Relaxed structures: R-3c TeO3(01-12) on Fddd RuAl2(001)

3 cells of TeO3(01-12) on 4 of RuAl2(001), with [2-1-10] along [100]; the film is strained by +2.5% and −3.8% in the plane and −0.8% along its normal. The learned potential PET-MAD placed the film on the substrate, for up to three pairs of terminations. DFT then relaxed up to 6 Å on each side of the interface, with the rest of the substrate held and the rest of the film rigid, and the same atoms of each slab alone.

The interface (88 Al, 108 O, 44 Ru and 36 Te atoms), relaxed in r2SCAN+rVV10:
276
Lattice="-2.3885 4.0471 0 -13.7147 -8.0941 0 0 0 57.6" pbc="T T F"
Al -14.973 -4.707 6.577
Al -10.35 -4.707 6.577
Al -12.617 -3.393 6.579
Al -7.994 -3.393 6.579
Al -8.115 -0.66 6.577
Al -3.492 -0.66 6.577
Al -5.76 0.654 6.579
Al -1.137 0.654 6.579
Ru -12.598 -6.074 6.778
Ru -10.363 -2.027 6.778
Ru -5.74 -2.027 6.778
Ru -3.506 2.02 6.778
Al -13.751 -5.375 8.844
Al -9.128 -5.375 8.844
Al -13.844 -2.726 8.846
Al -9.221 -2.726 8.846
Al -6.893 -1.328 8.844
Al -2.271 -1.328 8.844
Al -6.986 1.321 8.846
Al -2.363 1.322 8.846
Ru -11.483 -4.051 8.923
Ru -9.248 -0.004 8.923
Ru -4.625 -0.004 8.923
Ru -2.391 4.043 8.923
Al -13.772 -6.76 11.051
Al -11.425 -5.385 11.051
Ru -13.793 -4.049 11.081
Ru -9.17 -4.049 11.081
Al -11.538 -2.713 11.051
Al -6.915 -2.713 11.051
Al -9.19 -1.338 11.051
Al -4.567 -1.338 11.051
Ru -6.936 -0.002 11.081
Ru -2.313 -0.002 11.081
Al -4.68 1.334 11.051
Al -2.333 2.709 11.051
Al -12.543 -7.403 13.242
Ru -10.286 -6.071 13.242
Al -12.652 -4.739 13.242
Al -8.029 -4.739 13.242
Al -10.309 -3.356 13.242
Al -5.686 -3.356 13.242
Ru -8.052 -2.023 13.242
Ru -3.429 -2.024 13.242
Al -5.795 -0.691 13.242
Al -1.172 -0.692 13.242
Al -3.451 0.692 13.242
Ru -1.194 2.024 13.242
Ru -12.598 -6.071 15.435
Al -14.963 -4.739 15.435
Al -10.34 -4.739 15.435
Al -12.62 -3.356 15.435
Al -7.997 -3.356 15.435
Ru -10.363 -2.023 15.435
Ru -5.74 -2.023 15.435
Al -8.106 -0.691 15.435
Al -3.483 -0.691 15.435
Al -5.763 0.692 15.435
Al -1.14 0.692 15.435
Ru -3.506 2.024 15.435
Al -11.458 -6.762 17.628
Al -13.737 -5.379 17.628
Al -9.114 -5.379 17.628
Ru -11.48 -4.047 17.628
Ru -6.857 -4.047 17.628
Al -9.223 -2.715 17.628
Al -4.6 -2.715 17.628
Al -6.88 -1.332 17.628
Al -2.257 -1.332 17.628
Ru -4.623 0 17.628
Ru 0 0 17.628
Al -2.366 1.332 17.628
Al -13.769 -6.762 19.821
Al -11.426 -5.379 19.821
Ru -13.792 -4.047 19.821
Ru -9.169 -4.047 19.821
Al -11.535 -2.715 19.821
Al -6.912 -2.715 19.821
Al -9.191 -1.332 19.821
Al -4.569 -1.332 19.821
Ru -6.934 0 19.821
Ru -2.312 0 19.821
Al -4.677 1.332 19.821
Al -2.334 2.715 19.821
Al -12.543 -7.403 22.014
Ru -10.286 -6.071 22.014
Al -12.652 -4.739 22.014
Al -8.029 -4.739 22.014
Al -10.309 -3.356 22.014
Al -5.686 -3.356 22.014
Ru -8.052 -2.023 22.014
Ru -3.429 -2.024 22.014
Al -5.795 -0.691 22.014
Al -1.172 -0.692 22.014
Al -3.451 0.692 22.014
Ru -1.194 2.024 22.014
Ru -12.598 -6.074 24.191
Al -14.966 -4.74 24.195
Al -10.337 -4.744 24.194
Al -12.631 -3.359 24.226
Al -7.971 -3.364 24.207
Ru -10.338 -2.03 24.209
Ru -5.74 -2.022 24.237
Al -8.091 -0.695 24.238
Al -3.5 -0.683 24.196
Al -5.774 0.699 24.232
Al -1.139 0.694 24.176
Ru -3.526 2.024 24.178
Ru -0.028 -0.012 26.334
Al -2.352 1.33 26.339
Al -11.507 -6.724 26.442
Al -13.779 -5.406 26.392
Ru -11.474 -4.101 26.362
Al -9.206 -2.785 26.393
Al -11.515 -1.418 26.377
Al -2.218 -1.308 26.351
Ru -4.604 0.016 26.424
Ru -6.833 -4.026 26.454
Al -4.573 -2.655 26.475
Al -6.878 -1.326 26.468
Ru -13.948 -4.074 28.426
Ru -9.177 -4.156 28.504
Ru -2.22 -0.017 28.54
Al -4.806 1.435 28.522
Al -11.52 -2.899 28.575
Al -9.411 -1.429 28.55
Ru -6.853 0.072 28.611
Al -2.383 2.717 28.556
Al -13.707 -6.749 28.799
Al -4.636 -1.231 28.835
Al -11.291 -5.467 28.948
Al -6.914 -2.803 28.857
O -8.028 -1.501 29.713
O -3.411 1.353 29.695
O -12.37 -4.14 29.823
O -13.624 -6.386 30.711
O -6.521 -3.194 30.687
O -4.48 -1.075 30.729
O -1.925 -0.465 30.677
O -11.068 -5.93 30.829
O -9.144 -3.772 30.777
Te -6.811 0.776 31.428
Te -11.378 -1.855 31.544
Te -2.232 3.546 31.536
Te -12.554 -5.052 31.646
Te -8.039 -2.42 31.614
Te -3.406 0.322 31.569
O -4.993 1.228 32.026
O -14.129 -4.157 32.136
O -9.535 -1.423 32.135
O -6.885 -1.015 32.144
O -2.304 1.721 32.191
O -11.463 -3.669 32.295
O -5.051 -2.699 33.174
O -3.281 -0.54 33.246
O -0.508 0.04 33.249
O -12.437 -5.961 33.294
O -9.641 -5.343 33.257
O -7.844 -3.254 33.291
O -14.732 -5.491 34.517
O -12.842 -3.534 34.54
O -10.159 -2.791 34.516
O -8.254 -0.844 34.51
O -5.579 -0.098 34.492
O -3.684 1.862 34.511
Te -7.239 0.698 35.034
Te -12.905 -5.364 35.083
Te -8.332 -2.665 35.082
Te -11.812 -1.999 35.06
Te -3.759 0.032 35.067
Te -2.669 3.397 35.061
O -12.978 -7.202 35.594
O -11.057 -5.184 35.565
O -8.406 -4.504 35.594
O -6.486 -2.486 35.565
O -3.834 -1.806 35.594
O -1.914 0.212 35.565
O -13.377 -4.772 36.824
O -11.599 -2.737 36.822
O -8.805 -2.074 36.824
O -7.027 -0.039 36.822
O -4.234 0.624 36.824
O -2.455 2.659 36.822
O -14.175 -7.053 38.046
O -9.604 -4.355 38.046
O -5.032 -1.657 38.046
O -11.525 -6.368 38.075
O -6.954 -3.67 38.075
O -2.382 -0.971 38.075
Te -13.159 -5.517 38.583
Te -8.588 -2.819 38.583
Te -12.068 -2.143 38.584
Te -4.016 -0.121 38.583
Te -7.496 0.555 38.584
Te -2.925 3.253 38.584
O -14.793 -4.661 39.086
O -12.142 -3.98 39.115
O -10.221 -1.963 39.086
O -7.57 -1.282 39.115
O -5.65 0.735 39.086
O -2.998 1.416 39.115
O -12.946 -6.261 40.343
O -10.152 -5.597 40.345
O -8.374 -3.563 40.343
O -5.581 -2.899 40.345
O -3.803 -0.865 40.343
O -1.009 -0.201 40.345
O -13.339 -3.831 41.567
O -10.689 -3.146 41.596
O -8.768 -1.133 41.567
O -6.118 -0.448 41.596
O -4.196 1.565 41.567
O -1.546 2.25 41.596
Te -13.415 -5.666 42.105
Te -8.843 -2.968 42.105
Te -12.323 -2.295 42.104
Te -4.272 -0.27 42.105
Te -7.752 0.403 42.104
Te -3.18 3.101 42.104
O -13.489 -7.504 42.636
O -11.568 -5.486 42.607
O -8.917 -4.806 42.636
O -6.997 -2.788 42.607
O -4.345 -2.108 42.636
O -2.425 -0.09 42.607
O -13.888 -5.074 43.866
O -12.11 -3.039 43.864
O -9.316 -2.376 43.866
O -7.538 -0.341 43.864
O -4.745 0.323 43.866
O -2.967 2.357 43.864
O -12.036 -6.669 45.117
O -10.115 -4.656 45.088
O -7.465 -3.971 45.117
O -5.543 -1.958 45.088
O -2.893 -1.273 45.117
O -0.972 0.74 45.088
Te -13.667 -5.81 45.597
Te -9.095 -3.112 45.597
Te -4.524 -0.414 45.597
Te -12.581 -2.447 45.68
Te -8.01 0.251 45.68
Te -3.438 2.949 45.68
O -15.296 -5.001 46.189
O -12.655 -4.294 46.224
O -10.725 -2.303 46.189
O -8.084 -1.596 46.224
O -6.153 0.395 46.189
O -3.512 1.102 46.224
O -13.394 -6.6 47.339
O -8.823 -3.902 47.339
O -4.251 -1.204 47.339
O -10.698 -5.966 47.508
O -6.127 -3.268 47.508
O -1.555 -0.57 47.508
O -11.204 -3.34 48.615
O -6.633 -0.642 48.615
O -2.061 2.056 48.615
O -13.979 -4.128 48.742
O -9.408 -1.43 48.742
O -4.836 1.268 48.742
Te -13.92 -6.002 49.024
Te -9.349 -3.304 49.024
Te -4.777 -0.606 49.024
Te -12.855 -2.607 49.373
Te -8.284 0.091 49.373
Te -3.712 2.789 49.373
O -12.188 -5.765 49.788
O -7.616 -3.067 49.788
O -3.045 -0.369 49.788
O -9.531 -4.967 49.916
O -4.959 -2.269 49.916
O -0.388 0.429 49.916
O -12.575 -3.194 51.049
O -8.003 -0.496 51.049
O -3.432 2.202 51.049

The strained slab of R-3c TeO3(01-12) alone (108 O and 36 Te atoms), relaxed in r2SCAN+rVV10:
144
Lattice="-2.3885 4.0471 0 -13.7147 -8.0941 0 0 0 34.56" pbc="T T F"
O -12.893 -4.626 6.611
O -8.321 -1.928 6.611
O -3.749 0.77 6.61
O -13.552 -6.929 7.752
O -8.98 -4.23 7.753
O -4.409 -1.533 7.752
O -10.899 -6.112 7.893
O -6.327 -3.413 7.893
O -1.755 -0.716 7.892
Te -12.622 -5.228 8.257
Te -8.05 -2.529 8.257
Te -3.479 0.169 8.257
Te -11.553 -1.845 8.613
Te -6.982 0.853 8.613
Te -2.41 3.551 8.613
O -11.511 -3.705 8.911
O -6.938 -1.007 8.911
O -2.367 1.691 8.91
O -14.284 -4.519 9.019
O -9.712 -1.82 9.019
O -5.14 0.877 9.019
O -12.402 -5.9 10.138
O -7.83 -3.202 10.138
O -3.259 -0.504 10.138
O -9.676 -5.302 10.296
O -5.105 -2.604 10.296
O -0.533 0.094 10.296
O -12.81 -3.536 11.432
O -8.238 -0.838 11.433
O -3.666 1.86 11.432
O -14.747 -5.517 11.47
O -10.176 -2.82 11.47
O -5.604 -0.121 11.47
Te -12.891 -5.385 11.943
Te -8.319 -2.686 11.943
Te -3.748 0.011 11.943
Te -11.808 -2.017 12.032
Te -7.237 0.681 12.032
Te -2.665 3.379 12.032
O -12.972 -7.223 12.529
O -11.051 -5.205 12.5
O -8.4 -4.525 12.529
O -6.479 -2.507 12.5
O -3.828 -1.827 12.529
O -1.908 0.191 12.5
O -13.371 -4.793 13.76
O -11.592 -2.758 13.758
O -8.799 -2.095 13.76
O -7.021 -0.06 13.758
O -4.228 0.603 13.76
O -2.449 2.638 13.758
O -14.169 -7.074 14.982
O -11.519 -6.388 15.01
O -9.598 -4.376 14.982
O -6.947 -3.69 15.01
O -5.026 -1.678 14.982
O -2.376 -0.992 15.01
Te -13.153 -5.538 15.519
Te -8.582 -2.84 15.519
Te -12.062 -2.164 15.52
Te -4.01 -0.142 15.519
Te -7.49 0.535 15.52
Te -2.919 3.233 15.52
O -14.787 -4.681 16.021
O -10.215 -1.983 16.021
O -5.643 0.715 16.021
O -12.135 -4.001 16.05
O -7.564 -1.303 16.05
O -2.992 1.395 16.05
O -12.94 -6.281 17.279
O -10.146 -5.618 17.281
O -8.368 -3.583 17.279
O -5.574 -2.92 17.281
O -3.796 -0.885 17.279
O -1.003 -0.222 17.281
O -13.333 -3.852 18.503
O -10.683 -3.167 18.531
O -8.762 -1.154 18.503
O -6.111 -0.469 18.531
O -4.19 1.544 18.503
O -1.54 2.229 18.531
Te -13.409 -5.687 19.041
Te -8.837 -2.989 19.041
Te -12.317 -2.316 19.04
Te -4.265 -0.291 19.041
Te -7.745 0.382 19.04
Te -3.174 3.08 19.04
O -11.562 -5.507 19.542
O -6.99 -2.809 19.542
O -2.419 -0.111 19.542
O -13.482 -7.525 19.571
O -8.911 -4.827 19.571
O -4.339 -2.128 19.571
O -13.882 -5.094 20.802
O -12.103 -3.06 20.8
O -9.31 -2.396 20.802
O -7.532 -0.362 20.8
O -4.739 0.302 20.802
O -2.96 2.337 20.8
O -10.109 -4.677 22.024
O -5.537 -1.979 22.024
O -0.966 0.719 22.024
O -12.03 -6.69 22.052
O -7.458 -3.992 22.052
O -2.887 -1.294 22.052
Te -13.661 -5.831 22.533
Te -9.089 -3.133 22.533
Te -4.518 -0.435 22.533
Te -12.575 -2.468 22.615
Te -8.004 0.23 22.615
Te -3.432 2.928 22.615
O -15.29 -5.022 23.124
O -10.719 -2.324 23.124
O -6.147 0.374 23.124
O -12.649 -4.315 23.159
O -8.078 -1.617 23.159
O -3.506 1.081 23.159
O -13.388 -6.621 24.274
O -8.817 -3.923 24.274
O -4.245 -1.225 24.274
O -10.692 -5.987 24.444
O -6.12 -3.289 24.444
O -1.549 -0.591 24.444
O -11.198 -3.361 25.55
O -6.627 -0.663 25.55
O -2.055 2.035 25.55
O -13.973 -4.149 25.678
O -9.401 -1.451 25.678
O -4.83 1.247 25.678
Te -13.914 -6.023 25.959
Te -9.342 -3.325 25.959
Te -4.771 -0.627 25.959
Te -12.849 -2.628 26.309
Te -8.278 0.07 26.309
Te -3.706 2.768 26.309
O -12.181 -5.786 26.724
O -7.61 -3.088 26.724
O -3.038 -0.39 26.724
O -9.524 -4.987 26.852
O -4.953 -2.289 26.852
O -0.381 0.409 26.852
O -12.569 -3.215 27.985
O -7.997 -0.517 27.985
O -3.425 2.181 27.985
